Relaxed structures from a DFT study of gaseous Si(CH2Ph)Cl3; name: (benzyl)trichlorosilane

They can include metastable forms and fragments. An ion may have rearranged or come apart. Learned potentials proposed many of the starting structures.

The neutral form of Si(CH2Ph)Cl3 (7 C, 3 Cl, 7 H and 1 Si atoms, singlet), relaxed in ωB97X-D3(BJ):
18
pbc="F F F"
Si 0.541 0.675 2.543
C -1.324 -0.027 -0.442
C -1.543 -0.995 -1.423
C -0.472 -1.5 -2.162
C 0.818 -1.029 -1.914
C 1.036 -0.062 -0.932
C -0.033 0.453 -0.186
C 0.209 1.471 0.903
H -2.168 0.362 0.136
H -2.558 -1.355 -1.611
H -0.643 -2.259 -2.93
H 1.664 -1.417 -2.488
H 2.05 0.3 -0.741
H 1.076 2.109 0.673
H -0.661 2.133 1.036
Cl 0.863 2.11 3.952
Cl 2.187 -0.513 2.452
Cl -1.04 -0.457 3.133

The cation of Si(CH2Ph)Cl3 (7 C, 3 Cl, 7 H and 1 Si atoms, charge +1, doublet), relaxed in ωB97X-D3(BJ):
18
pbc="F F F"
Si 0.968 1.05 2.258
C -1.399 -0.238 -0.093
C -1.659 -1.347 -0.855
C -0.673 -1.824 -1.76
C 0.581 -1.167 -1.896
C 0.849 -0.057 -1.138
C -0.139 0.451 -0.218
C 0.153 1.608 0.609
H -2.14 0.145 0.613
H -2.616 -1.869 -0.772
H -0.88 -2.715 -2.361
H 1.32 -1.553 -2.602
H 1.807 0.462 -1.222
H 0.901 2.286 0.171
H -0.746 2.151 0.939
Cl 1.317 2.714 3.311
Cl 2.674 0.08 1.812
Cl -0.318 -0.175 3.205

The anion of Si(CH2Ph)Cl3 (7 C, 3 Cl, 7 H and 1 Si atoms, charge -1, doublet), relaxed in ωB97X-D3(BJ):
18
pbc="F F F"
Si 0.858 0.538 2.557
C -1.332 -0.328 -0.234
C -1.553 -1.256 -1.253
C -0.552 -1.53 -2.189
C 0.674 -0.867 -2.087
C 0.892 0.061 -1.067
C -0.108 0.354 -0.126
C 0.136 1.337 0.984
H -2.111 -0.132 0.508
H -2.516 -1.775 -1.313
H -0.724 -2.259 -2.988
H 1.473 -1.078 -2.806
H 1.861 0.562 -0.98
H 0.854 2.109 0.673
H -0.8 1.826 1.288
Cl 1.062 2.212 3.845
Cl 3.01 0.457 1.82
Cl -1.126 -0.229 3.369

The neutral form of Si(CH2Ph)Cl2 (7 C, 2 Cl, 7 H and 1 Si atoms, doublet), relaxed in ωB97X-D3(BJ):
17
pbc="F F F"
Si -0.799 2.068 1.967
C 1.07 -0.589 0.423
C 0.943 -1.86 -0.137
C 0.06 -2.076 -1.197
C -0.693 -1.01 -1.694
C -0.565 0.261 -1.133
C 0.321 0.488 -0.071
C 0.432 1.855 0.558
H 1.76 -0.428 1.256
H 1.538 -2.688 0.259
H -0.04 -3.072 -1.636
H -1.387 -1.169 -2.524
H -1.162 1.09 -1.524
H 1.436 2.027 0.976
H 0.23 2.654 -0.172
Cl -2.704 1.808 1.25
Cl -0.441 0.642 3.4

The cation of Si(CH2Ph)Cl2 (7 C, 2 Cl, 7 H and 1 Si atoms, charge +1, singlet), relaxed in ωB97X-D3(BJ):
17
pbc="F F F"
Si 0.215 -1.792 0.758
C 0.248 1.429 0.622
C -0.856 1.924 -0.077
C -1.442 1.22 -1.148
C -0.89 0.023 -1.564
C 0.237 -0.502 -0.873
C 0.825 0.227 0.221
C 1.656 -0.689 1.101
H 0.635 1.958 1.496
H -1.3 2.873 0.238
H -2.316 1.633 -1.656
H -1.294 -0.511 -2.428
H 0.859 -1.247 -1.396
H 2.587 -1.036 0.629
H 1.83 -0.326 2.12
Cl 0.431 -3.659 0.098
Cl -1.425 -1.527 1.859

The anion of Si(CH2Ph)Cl2 (7 C, 2 Cl, 7 H and 1 Si atoms, charge -1, singlet), relaxed in ωB97X-D3(BJ):
17
pbc="F F F"
Si -1.822 -1.214 1.935
C -0.785 0.353 -1.116
C -0.034 0.172 -2.279
C 1.345 -0.041 -2.203
C 1.955 -0.077 -0.946
C 1.201 0.104 0.214
C -0.186 0.333 0.156
C -1.005 0.477 1.398
H -1.867 0.511 -1.186
H -0.533 0.194 -3.255
H 1.936 -0.185 -3.113
H 3.033 -0.256 -0.866
H 1.683 0.053 1.195
H -0.409 0.862 2.239
H -1.852 1.163 1.23
Cl 0.015 -2.074 2.802
Cl -2.675 -0.375 3.796
